Relaxed structures: amorphous Al0.7Sn0.3O1.65 on GaN

The learned potential PET-MAD made the insulator by melting and quenching. DFT then relaxed each cell, the stacks only partly.

A periodic stack with two interfaces, and hydrogen caps where the channel is cut (Al32Ga120H18N120O85Sn14), relaxed in r2SCAN:
389
Lattice="9.5674 5.5237 0 -9.5674 5.5237 0 0 0 45.8248" pbc="T T T"
Ga 1.659 8.278 0.028
Ga 0.052 11.015 0.048
Ga -3.157 5.505 0.071
Ga 6.416 5.546 0.066
Ga -4.761 8.271 0.081
Ga -1.565 8.267 0.075
N 0.013 1.84 0.556
N -4.784 4.598 0.596
N 1.609 4.598 0.621
N 4.788 4.616 0.595
N 0.043 7.305 0.554
N -3.166 1.855 0.692
N -7.934 4.592 0.683
N -1.57 4.574 0.665
N 3.232 7.341 0.668
N -6.362 7.362 0.687
N -3.159 7.355 0.69
N -1.555 10.112 0.678
Ga -0.002 1.848 2.555
Ga 3.186 1.839 2.607
Ga -3.185 1.851 2.605
Ga -7.965 4.602 2.608
Ga -4.788 4.601 2.572
Ga -1.584 4.597 2.59
Ga 1.594 4.607 2.566
Ga 4.778 4.611 2.576
Ga 0.011 7.346 2.555
Ga -3.186 7.363 2.62
Ga 3.199 7.359 2.594
Ga -1.589 10.127 2.612
N 0 0 3.237
N -4.784 2.762 3.237
N -1.595 2.762 3.237
N 1.595 2.762 3.237
N 4.784 2.762 3.237
N -6.378 5.524 3.237
N -3.189 5.524 3.237
N 0 5.524 3.237
N 3.189 5.524 3.237
N 6.378 5.524 3.237
N -1.595 8.286 3.237
N 1.595 8.286 3.237
Ga 0 0 5.194
Ga -4.784 2.762 5.194
Ga -1.595 2.762 5.194
Ga 1.595 2.762 5.194
Ga 4.784 2.762 5.194
Ga -6.378 5.524 5.194
Ga -3.189 5.524 5.194
Ga 0 5.524 5.194
Ga 3.189 5.524 5.194
Ga 6.378 5.524 5.194
Ga -1.595 8.286 5.194
Ga 1.595 8.286 5.194
N -3.189 1.841 5.835
N 0 1.841 5.835
N 3.189 1.841 5.835
N -7.973 4.603 5.835
N -4.784 4.603 5.835
N -1.595 4.603 5.835
N 1.595 4.603 5.835
N 4.784 4.603 5.835
N 7.973 4.603 5.835
N -3.189 7.365 5.835
N 0 7.365 5.835
N 3.189 7.365 5.835
Ga -3.189 1.841 7.792
Ga 0 1.841 7.792
Ga 3.189 1.841 7.792
Ga -7.973 4.603 7.792
Ga -4.784 4.603 7.792
Ga -1.595 4.603 7.792
Ga 1.595 4.603 7.792
Ga 4.784 4.603 7.792
Ga 7.973 4.603 7.792
Ga -3.189 7.365 7.792
Ga 0 7.365 7.792
Ga 3.189 7.365 7.792
N 0 0 8.432
N -4.784 2.762 8.432
N -1.595 2.762 8.432
N 1.595 2.762 8.432
N 4.784 2.762 8.432
N -6.378 5.524 8.432
N -3.189 5.524 8.432
N 0 5.524 8.432
N 3.189 5.524 8.432
N 6.378 5.524 8.432
N -1.595 8.286 8.432
N 1.595 8.286 8.432
Ga 0 0 10.389
Ga -4.784 2.762 10.389
Ga -1.595 2.762 10.389
Ga 1.595 2.762 10.389
Ga 4.784 2.762 10.389
Ga -6.378 5.524 10.389
Ga -3.189 5.524 10.389
Ga 0 5.524 10.389
Ga 3.189 5.524 10.389
Ga 6.378 5.524 10.389
Ga -1.595 8.286 10.389
Ga 1.595 8.286 10.389
N -3.189 1.841 11.029
N 0 1.841 11.029
N 3.189 1.841 11.029
N -7.973 4.603 11.029
N -4.784 4.603 11.029
N -1.595 4.603 11.029
N 1.595 4.603 11.029
N 4.784 4.603 11.029
N 7.973 4.603 11.029
N -3.189 7.365 11.029
N 0 7.365 11.029
N 3.189 7.365 11.029
H -3.189 1.841 12.049
H 0 1.841 12.049
H 3.189 1.841 12.049
H -7.973 4.603 12.049
H -1.595 4.603 12.049
H 4.784 4.603 12.049
H -3.189 7.365 12.049
H 0 7.365 12.049
H 3.189 7.365 12.049
H -3.189 1.841 16.009
H 0 1.841 16.009
H 3.189 1.841 16.009
H -7.973 4.603 16.009
H -1.595 4.603 16.009
H 4.784 4.603 16.009
H -3.189 7.365 16.009
H 0 7.365 16.009
H 3.189 7.365 16.009
N -3.189 1.841 17.029
N 0 1.841 17.029
N 3.189 1.841 17.029
N -7.973 4.603 17.029
N -4.784 4.603 17.029
N -1.595 4.603 17.029
N 1.595 4.603 17.029
N 4.784 4.603 17.029
N 7.973 4.603 17.029
N -3.189 7.365 17.029
N 0 7.365 17.029
N 3.189 7.365 17.029
Ga 0 0 17.669
Ga -4.784 2.762 17.669
Ga -1.595 2.762 17.669
Ga 1.595 2.762 17.669
Ga 4.784 2.762 17.669
Ga -6.378 5.524 17.669
Ga -3.189 5.524 17.669
Ga 0 5.524 17.669
Ga 3.189 5.524 17.669
Ga 6.378 5.524 17.669
Ga -1.595 8.286 17.669
Ga 1.595 8.286 17.669
N 0 0 19.626
N -4.784 2.762 19.626
N -1.595 2.762 19.626
N 1.595 2.762 19.626
N 4.784 2.762 19.626
N -6.378 5.524 19.626
N -3.189 5.524 19.626
N 0 5.524 19.626
N 3.189 5.524 19.626
N 6.378 5.524 19.626
N -1.595 8.286 19.626
N 1.595 8.286 19.626
Ga -3.189 1.841 20.266
Ga 0 1.841 20.266
Ga 3.189 1.841 20.266
Ga -7.973 4.603 20.266
Ga -4.784 4.603 20.266
Ga -1.595 4.603 20.266
Ga 1.595 4.603 20.266
Ga 4.784 4.603 20.266
Ga 7.973 4.603 20.266
Ga -3.189 7.365 20.266
Ga 0 7.365 20.266
Ga 3.189 7.365 20.266
N -3.189 1.841 22.223
N 0 1.841 22.223
N 3.189 1.841 22.223
N -7.973 4.603 22.223
N -4.784 4.603 22.223
N -1.595 4.603 22.223
N 1.595 4.603 22.223
N 4.784 4.603 22.223
N 7.973 4.603 22.223
N -3.189 7.365 22.223
N 0 7.365 22.223
N 3.189 7.365 22.223
Ga 0 0 22.863
Ga -4.784 2.762 22.863
Ga -1.595 2.762 22.863
Ga 1.595 2.762 22.863
Ga 4.784 2.762 22.863
Ga -6.378 5.524 22.863
Ga -3.189 5.524 22.863
Ga 0 5.524 22.863
Ga 3.189 5.524 22.863
Ga 6.378 5.524 22.863
Ga -1.595 8.286 22.863
Ga 1.595 8.286 22.863
N 0 0 24.82
N -4.784 2.762 24.82
N -1.595 2.762 24.82
N 1.595 2.762 24.82
N 4.784 2.762 24.82
N -6.378 5.524 24.82
N -3.189 5.524 24.82
N 0 5.524 24.82
N 3.189 5.524 24.82
N 6.378 5.524 24.82
N -1.595 8.286 24.82
N 1.595 8.286 24.82
Ga -4.787 4.605 25.441
Ga -1.607 4.595 25.43
Ga 4.772 4.6 25.448
Ga -6.371 7.364 25.435
Ga -3.192 7.379 25.448
Ga -3.187 1.875 25.477
Ga -0.014 1.852 25.484
Ga 1.589 4.607 25.47
Ga -0.01 7.343 25.507
Ga 3.191 7.376 25.503
Ga -1.582 10.115 25.469
Ga 1.596 10.122 25.464
N -1.709 4.583 27.318
N -0.031 1.862 27.435
N -4.814 4.629 27.368
N 1.578 4.604 27.421
N 4.775 4.638 27.415
N -6.357 7.366 27.352
N -3.214 7.442 27.37
N 1.577 10.107 27.408
N -3.203 1.898 27.455
N -0.056 7.271 27.492
N 3.185 7.413 27.491
N -1.586 10.114 27.503
Ga 6.381 5.571 27.824
Ga -3.217 5.586 27.928
Ga 1.601 2.743 27.979
Ga -6.397 5.536 27.988
Ga 0.033 0.02 28.059
Ga -4.784 2.846 28.091
Ga 4.759 2.786 28.058
Ga -0.106 5.347 28.084
Ga 3.159 5.558 28.089
Ga -1.631 8.235 28.141
Ga 1.527 8.264 28.105
Ga -1.526 2.843 28.282
O -0.591 4.21 29.55
O 1.965 2.469 29.747
O -3.436 5.9 29.717
O -2.006 1.853 29.899
O 4.819 2.92 29.923
O -6.268 5.471 29.853
O 3.226 5.466 29.888
O -9.314 5.623 29.885
O 1.338 8.239 29.906
O -4.475 3.333 29.967
O -1.782 7.973 30.012
Al -4.712 5.033 30.591
Al -3.46 7.461 30.771
Sn 3.023 3.789 30.891
Al -0.992 0.778 30.959
Al -3.282 2.48 30.957
Sn -7.719 6.353 31.044
Sn -0.045 7.772 31.145
Al -0.666 4.277 31.332
O 7.436 5.125 31.369
O 1.167 4.247 31.683
O -0.64 6.01 31.832
O 5.451 6.742 31.837
O 0.148 1.773 31.897
O -2.387 3.667 31.893
O -4.418 6.208 31.875
O 2.835 2.234 32.242
O -7.737 4.864 32.275
Al 5.982 4.957 32.254
O -3.486 8.52 32.29
O 4.1 4.805 32.407
O 1.683 7.001 32.467
Sn 3.649 7.032 32.663
O -0.669 8.606 32.824
O -5.493 3.374 32.994
Al 0.744 5.489 33.124
Al 1.072 2.874 33.197
O -0.454 4.012 33.408
Al -4.742 7.108 33.384
Al -6.712 4.489 33.601
Al -2.063 3.375 33.693
Al -2.323 8.631 33.734
O -2.108 1.716 33.963
O 1.919 4.394 33.996
O 6.377 4.759 34.048
Al 3.624 4.462 34.124
O -5.767 5.841 34.278
O -3.052 7.029 34.274
Al 0.34 8.292 34.26
O 4.144 2.848 34.53
O 1.165 1.813 34.591
O 3.818 6.227 34.577
O 0.303 6.537 34.551
O 1.72 9.249 34.8
O -2.873 4.16 35.119
Al 6.748 6.214 35.09
O -1.161 8.725 35.157
Al -2.628 5.882 35.507
Sn -6.796 7.039 35.585
Al 0.656 5.996 36.186
O 5.701 7.24 36.175
Al 3.808 6.968 36.279
Al -3.831 3.501 36.606
O 7.424 5.461 36.57
O -1.167 5.854 36.627
O 1.928 7.234 36.636
Al -1.545 9.331 36.709
O 1.405 4.602 36.808
O -3.872 5.78 36.782
O 3.959 8.753 36.78
O -7.256 5.704 36.947
Sn 1.976 9.308 36.998
O 3.638 2.614 37.124
O 4.157 5.392 37.172
O -3.114 8.792 37.377
Al 2.873 4.17 37.542
O -0.055 9.233 37.582
Sn -4.24 7.284 38.023
Al -1.812 5.137 38.134
Sn 6.02 5.34 38.053
O -2.853 3.694 38.199
O -2.67 6.425 39.106
O 1.91 9.443 39.132
O 2.399 4.021 39.233
O 7.647 4.782 39.407
O -0.527 5.069 39.366
O 2.898 6.881 39.395
O 5.946 6.875 39.416
O 5.011 4.224 39.623
O -5.452 7.105 39.587
Sn -0.079 9.457 39.666
Sn 1.4 5.72 39.837
Al -3.421 3.104 39.948
O -5.007 4.04 40.014
O -0.055 7.479 39.96
Al 3.079 8.479 40.078
Al 3.613 3.223 40.247
Al -1.362 6.394 40.321
Al -5.497 5.681 40.736
Sn 6.081 5.35 40.944
O -7.103 5.659 41.383
O -2.752 3.366 41.592
O 1.221 5.298 41.672
O 0.066 9.72 41.66
O 2.804 8.368 41.791
O 3.158 3.222 41.884
O -1.833 6.062 41.922
O 7.578 6.287 41.878
O -2.881 9.123 41.893
O -4.735 6.55 42.049
O 4.932 6.583 42.027
Sn 1.832 9.98 42.829
Al -3.134 1.895 42.982
Sn -3.135 7.312 42.986
Sn -1.47 10.19 43.031
Al -1.759 4.523 43.053
Al 1.724 4.49 43.123
Al 3.483 7.281 43.096
Al -6.177 7.43 43.111
O -1.953 2.936 43.943
O -0.03 4.836 43.896
O 2.863 5.722 43.904
O 2.027 2.917 43.998
O -6.618 5.814 43.984
O 4.897 7.971 43.995
O -1.699 8.375 44.041
O 0.202 10.679 44.031
O -2.858 5.586 44.083
O 6.752 5.777 44.114
O -4.725 8.001 44.089
O 2.132 8.408 44.082
Ga -0.003 5.424 45.697
Ga -1.614 2.759 45.766
Ga 1.641 2.757 45.799
Ga -6.378 5.545 45.816
Ga 3.178 5.536 45.775
Ga 4.816 8.262 45.815

A periodic stack with two interfaces, and hydrogen caps where the channel is cut (Al32Ga120H18N120O85Sn14), relaxed in r2SCAN:
389
Lattice="9.5674 5.5237 0 -9.5674 5.5237 0 0 0 45.1953" pbc="T T T"
Ga -1.599 2.723 -0.004
Ga 6.393 5.445 -0.002
Ga -6.374 5.544 0.029
Ga -1.615 8.163 -0.003
Ga -4.823 2.813 0.117
Ga 1.561 2.781 0.067
Ga -9.533 5.514 0.075
Ga -3.189 5.461 0.134
N 3.181 1.869 0.622
N 1.613 4.627 0.607
N 4.779 4.593 0.611
N 0.022 7.311 0.564
N 6.353 7.328 0.58
N -1.564 10.051 0.613
N 1.631 10.093 0.648
N -0.021 1.818 0.694
N -1.575 4.544 0.681
N -4.814 4.637 0.744
N -3.208 7.319 0.685
N 3.165 7.372 0.658
Ga -0.005 1.841 2.619
Ga 3.193 1.848 2.584
Ga -4.791 4.613 2.649
Ga -1.584 4.595 2.608
Ga 1.598 4.616 2.568
Ga 4.777 4.603 2.568
Ga -3.195 7.364 2.61
Ga 0.007 7.356 2.554
Ga 3.176 7.363 2.591
Ga 6.378 7.36 2.578
Ga -1.59 10.113 2.584
Ga 1.606 10.115 2.593
N 0 0 3.237
N -4.784 2.762 3.237
N -1.595 2.762 3.237
N 1.595 2.762 3.237
N 4.784 2.762 3.237
N -6.378 5.524 3.237
N -3.189 5.524 3.237
N 0 5.524 3.237
N 3.189 5.524 3.237
N 6.378 5.524 3.237
N -1.595 8.286 3.237
N 1.595 8.286 3.237
Ga 0 0 5.194
Ga -4.784 2.762 5.194
Ga -1.595 2.762 5.194
Ga 1.595 2.762 5.194
Ga 4.784 2.762 5.194
Ga -6.378 5.524 5.194
Ga -3.189 5.524 5.194
Ga 0 5.524 5.194
Ga 3.189 5.524 5.194
Ga 6.378 5.524 5.194
Ga -1.595 8.286 5.194
Ga 1.595 8.286 5.194
N -3.189 1.841 5.835
N 0 1.841 5.835
N 3.189 1.841 5.835
N -7.973 4.603 5.835
N -4.784 4.603 5.835
N -1.595 4.603 5.835
N 1.595 4.603 5.835
N 4.784 4.603 5.835
N 7.973 4.603 5.835
N -3.189 7.365 5.835
N 0 7.365 5.835
N 3.189 7.365 5.835
Ga -3.189 1.841 7.792
Ga 0 1.841 7.792
Ga 3.189 1.841 7.792
Ga -7.973 4.603 7.792
Ga -4.784 4.603 7.792
Ga -1.595 4.603 7.792
Ga 1.595 4.603 7.792
Ga 4.784 4.603 7.792
Ga 7.973 4.603 7.792
Ga -3.189 7.365 7.792
Ga 0 7.365 7.792
Ga 3.189 7.365 7.792
N 0 0 8.432
N -4.784 2.762 8.432
N -1.595 2.762 8.432
N 1.595 2.762 8.432
N 4.784 2.762 8.432
N -6.378 5.524 8.432
N -3.189 5.524 8.432
N 0 5.524 8.432
N 3.189 5.524 8.432
N 6.378 5.524 8.432
N -1.595 8.286 8.432
N 1.595 8.286 8.432
Ga 0 0 10.389
Ga -4.784 2.762 10.389
Ga -1.595 2.762 10.389
Ga 1.595 2.762 10.389
Ga 4.784 2.762 10.389
Ga -6.378 5.524 10.389
Ga -3.189 5.524 10.389
Ga 0 5.524 10.389
Ga 3.189 5.524 10.389
Ga 6.378 5.524 10.389
Ga -1.595 8.286 10.389
Ga 1.595 8.286 10.389
N -3.189 1.841 11.029
N 0 1.841 11.029
N 3.189 1.841 11.029
N -7.973 4.603 11.029
N -4.784 4.603 11.029
N -1.595 4.603 11.029
N 1.595 4.603 11.029
N 4.784 4.603 11.029
N 7.973 4.603 11.029
N -3.189 7.365 11.029
N 0 7.365 11.029
N 3.189 7.365 11.029
H -3.189 1.841 12.049
H 0 1.841 12.049
H 3.189 1.841 12.049
H -7.973 4.603 12.049
H -1.595 4.603 12.049
H 4.784 4.603 12.049
H -3.189 7.365 12.049
H 0 7.365 12.049
H 3.189 7.365 12.049
H -3.189 1.841 16.009
H 0 1.841 16.009
H 3.189 1.841 16.009
H -7.973 4.603 16.009
H -1.595 4.603 16.009
H 4.784 4.603 16.009
H -3.189 7.365 16.009
H 0 7.365 16.009
H 3.189 7.365 16.009
N -3.189 1.841 17.029
N 0 1.841 17.029
N 3.189 1.841 17.029
N -7.973 4.603 17.029
N -4.784 4.603 17.029
N -1.595 4.603 17.029
N 1.595 4.603 17.029
N 4.784 4.603 17.029
N 7.973 4.603 17.029
N -3.189 7.365 17.029
N 0 7.365 17.029
N 3.189 7.365 17.029
Ga 0 0 17.669
Ga -4.784 2.762 17.669
Ga -1.595 2.762 17.669
Ga 1.595 2.762 17.669
Ga 4.784 2.762 17.669
Ga -6.378 5.524 17.669
Ga -3.189 5.524 17.669
Ga 0 5.524 17.669
Ga 3.189 5.524 17.669
Ga 6.378 5.524 17.669
Ga -1.595 8.286 17.669
Ga 1.595 8.286 17.669
N 0 0 19.626
N -4.784 2.762 19.626
N -1.595 2.762 19.626
N 1.595 2.762 19.626
N 4.784 2.762 19.626
N -6.378 5.524 19.626
N -3.189 5.524 19.626
N 0 5.524 19.626
N 3.189 5.524 19.626
N 6.378 5.524 19.626
N -1.595 8.286 19.626
N 1.595 8.286 19.626
Ga -3.189 1.841 20.266
Ga 0 1.841 20.266
Ga 3.189 1.841 20.266
Ga -7.973 4.603 20.266
Ga -4.784 4.603 20.266
Ga -1.595 4.603 20.266
Ga 1.595 4.603 20.266
Ga 4.784 4.603 20.266
Ga 7.973 4.603 20.266
Ga -3.189 7.365 20.266
Ga 0 7.365 20.266
Ga 3.189 7.365 20.266
N -3.189 1.841 22.223
N 0 1.841 22.223
N 3.189 1.841 22.223
N -7.973 4.603 22.223
N -4.784 4.603 22.223
N -1.595 4.603 22.223
N 1.595 4.603 22.223
N 4.784 4.603 22.223
N 7.973 4.603 22.223
N -3.189 7.365 22.223
N 0 7.365 22.223
N 3.189 7.365 22.223
Ga 0 0 22.863
Ga -4.784 2.762 22.863
Ga -1.595 2.762 22.863
Ga 1.595 2.762 22.863
Ga 4.784 2.762 22.863
Ga -6.378 5.524 22.863
Ga -3.189 5.524 22.863
Ga 0 5.524 22.863
Ga 3.189 5.524 22.863
Ga 6.378 5.524 22.863
Ga -1.595 8.286 22.863
Ga 1.595 8.286 22.863
N 0 0 24.82
N -4.784 2.762 24.82
N -1.595 2.762 24.82
N 1.595 2.762 24.82
N 4.784 2.762 24.82
N -6.378 5.524 24.82
N -3.189 5.524 24.82
N 0 5.524 24.82
N 3.189 5.524 24.82
N 6.378 5.524 24.82
N -1.595 8.286 24.82
N 1.595 8.286 24.82
Ga 1.59 4.595 25.44
Ga 4.777 4.591 25.442
Ga 3.193 7.382 25.437
Ga -3.196 1.844 25.479
Ga -0.003 1.847 25.459
Ga 3.192 1.848 25.483
Ga -4.782 4.615 25.468
Ga -1.592 4.611 25.465
Ga 7.96 4.618 25.503
Ga -3.192 7.376 25.491
Ga 0.017 7.36 25.464
Ga 1.6 10.121 25.468
N -3.214 1.873 27.445
N -0.025 1.87 27.406
N 3.193 1.863 27.449
N -1.579 4.646 27.408
N 1.601 4.565 27.355
N 4.733 4.561 27.356
N -4.762 4.683 27.412
N 0.062 7.356 27.408
N 3.238 7.435 27.355
N 1.602 10.119 27.4
N 7.917 4.664 27.506
N -3.171 7.429 27.487
Ga 0.013 0.04 28.036
Ga -4.796 2.832 28.049
Ga -1.618 2.796 28.016
Ga 1.584 2.769 28.042
Ga -3.16 5.574 28.05
Ga 3.203 5.579 27.954
Ga -1.52 8.322 28.035
Ga 4.765 2.785 28.14
Ga -6.39 5.55 28.063
Ga 0.087 5.516 28.058
Ga 6.227 5.564 28.126
Ga 1.654 8.269 28.089
O 2.218 6.031 29.415
O 5.243 5.703 29.682
O -9.24 5.537 29.832
O -0.965 8.228 29.811
O 1.385 2.645 29.909
O -1.767 2.948 29.886
O -4.99 3.266 29.856
O -0.201 5.279 29.933
O -6.465 5.712 29.912
O -3.082 5.693 29.957
O 1.772 8.628 30.025
O 4.698 2.927 30.08
Al 0.242 9.516 30.706
Al 4.607 4.577 30.827
Al 1.646 1.031 30.919
Al -6.315 4.135 30.937
Sn -0.111 3.495 30.998
Sn -3.366 3.726 31.014
Sn -1.421 6.576 30.956
Sn 2.163 6.776 31.163
Sn -4.765 6.899 31.62
O -7.829 4.88 31.834
O 3.098 5.016 31.756
O 0.121 1.712 31.948
O -4.843 4.886 31.875
O -2.844 7.674 31.884
O 0.333 7.035 31.98
O -0.826 9.63 32.012
O 2.941 1.749 32.124
O -1.756 4.625 32.051
O -3.308 2.182 32.156
O 3.311 8.098 32.151
O 5.623 4.723 32.255
Al -2.4 9.421 32.572
O 0.602 4.276 32.801
Al 5.828 6.359 33.094
Al 2.303 4.474 33.313
Al -0.799 1.339 33.391
Al -8.098 4.888 33.583
O 7.385 5.785 33.59
Al -0.936 4.494 33.774
O -4.401 7.043 33.819
Al 0.4 7.17 33.834
O 1.994 6.185 33.854
O -1.27 6.353 33.934
O 1.327 8.704 33.929
Sn 3.203 7.775 34.211
O -2.189 8.879 34.246
O 0.073 0.087 34.296
O -1.285 2.795 34.272
O 2.887 3.327 34.412
O -6.69 5.528 34.453
O 4.858 6.788 34.503
Al -6.059 7.246 34.474
Al -2.792 7.27 34.504
Al 8.064 4.834 35.037
O -0.666 4.703 35.636
O 0.456 7.188 35.688
O 3.049 8.799 35.901
O 6.777 5.435 36.13
Al -6.317 5.099 36.237
O -2.591 6.879 36.221
Al -0.893 6.293 36.322
O -5.852 6.884 36.311
Sn -1.245 2.994 36.462
O -0.768 9.559 36.49
O -0.345 1.325 36.581
O -3.278 2.929 36.686
Sn 1.034 8.752 36.773
Al 5.679 6.641 36.851
O -7.892 5.12 36.996
O 3.981 6.402 37.362
Al 7.689 4.947 37.69
Al 0.702 0.776 37.822
O -5.429 4.651 37.87
Al -5.921 7.496 37.947
O -0.773 6.709 38.014
Al -3.767 4.004 38.067
Al -2.67 7.132 38.087
O -0.603 3.514 38.28
O 6.726 6.366 38.331
O -2.631 9.022 38.41
O -2.722 5.29 38.524
O 1.732 8.244 38.521
O 1.972 1.706 38.627
O 3.565 3.613 38.737
O -4.36 7.362 38.707
O 9.156 5.318 38.784
Sn 3.179 5.639 38.993
O -4.257 2.806 39.269
Al 5.432 3.593 39.379
Sn -0.78 5.14 39.422
Sn 3.358 8.925 39.399
O 1.444 4.746 39.638
Al 1.915 2.995 39.908
O 4.983 5.309 39.856
Al 6.052 6.777 39.94
O 2.944 7.115 40.388
Al 8.951 5.335 40.489
O -1.157 6.73 40.621
O 7.641 6.436 40.86
O -3.642 8.726 41.044
O 0.602 2.465 41.071
O -8.454 5.182 41.089
O 3.132 2.248 41.15
O -1.41 4.18 41.183
O -5.943 3.954 41.294
O -4.084 6.067 41.539
O -1.048 9.549 41.621
O 5.48 7.249 41.695
Al -4.802 7.644 41.815
Sn -1.983 5.934 42.212
Sn 1.75 1.206 42.292
Sn 3.518 7.501 42.286
Al -0.267 3.446 42.4
Al 0.544 9.559 42.409
Al 6.984 6.806 42.451
Al -2.659 9.175 42.462
Al -4.883 4.804 42.562
O 1.568 8.356 43.185
O -1.534 2.418 43.319
O -0.341 5.082 43.313
O 6.744 5.272 43.339
O -6.22 5.861 43.333
O 3.263 5.864 43.32
O 1.233 2.784 43.447
O -1.811 7.82 43.35
O -4.423 8.404 43.36
O -3.267 5.04 43.545
O -9.129 5.489 43.465
O -5.192 3.282 43.573
Ga -0.008 5.452 45.111
Ga 3.207 5.558 45.11
Ga -4.764 8.271 45.148
Ga 1.609 8.269 45.109
